Crystal record: Hf2Ti2NiPd (Pmn21)

Hf2Ti2NiPd was modelled from ScTiNi (Pnma; itself a constructed crystal) by replacing Sc by Hf, then replacing 50% of the Ni by Pd in an ordered pattern.

How was it computed?
Our DFT code relaxed the cell in r2SCAN, with our DFT code's soft PAW datasets, plane waves to 500 eV, Gaussian smearing of 0.1 eV. That geometry also served for the hybrid HSE06 (our DFT code). A copy was also relaxed with PBEsol (our DFT code).

Computing times, on virtual CPUs of a shared AMD EPYC server
Method | k-points | One run
r2SCAN (our DFT code) | 5×7×4 | 2.1 min on 1 CPU
r2SCAN (GPAW) | 5×7×4 | not given
PBEsol (our DFT code) | 5×7×4 | 91 s on 1 CPU
TASK (VASP) | 5×7×4 | not given
r2SCAN+rVV10 (our DFT code) | 5×7×4 | 74 s on 1 CPU
HSE06 (our DFT code) | 5×7×4 | 2.3 min on 8 CPUs
One run is the wall time to compute the 12-atom cell from scratch, at fixed geometry with those k-points, plus any analysis of its bands, orbitals and charges, which differs between methods.

The properties listed below are for a state with no moment on Ni. HSE06 tends to make a metal's bands too wide and its moments too large, so a GGA is often nearer to measurement. The density of states is a broadened average over interpolated bands, and can be 20% or more from the value at the Fermi level itself.

Where are the atoms?
data_Hf2Ti2NiPd
_symmetry_space_group_name_H-M 'Pmn21'
_symmetry_Int_Tables_number 31
_cell_length_a 4.3
_cell_length_b 6.447
_cell_length_c 7.533
_cell_angle_alpha 90
_cell_angle_beta 90
_cell_angle_gamma 90
loop_
_atom_site_label
_atom_site_fract_x
_atom_site_fract_y
_atom_site_fract_z
Hf1 0 0.7585 0.821
Hf2 0 0.2721 0.6755
Ti1 0 0.8878 0.4203
Ti2 0 0.4185 0.08
Pd1 0 0.0246 0.0979
Ni1 0 0.5224 0.4053

What does the calculation predict?
Property | r2SCAN | HSE06 | PBEsol
Formation energy (eV/atom) | −0.364 | n/a | −0.359
Volume per atom (Å³) | 17.40 | n/a | 17.01
Density of states within 0.4 eV of E_F (states/eV per atom) | 0.91 | 0.55 | 1.06

It has no band gap in r2SCAN, and the states at the Fermi level are mainly Hf d and Ti d. It has none in HSE06 either. The machine-learned potential SevenNet-0 has no result, as it relaxes the crystal to another structure.

What is known of its stability?
Its r2SCAN energy of mixing from HfTiNi and HfTiPd in the Pnma structure is +8 meV/atom.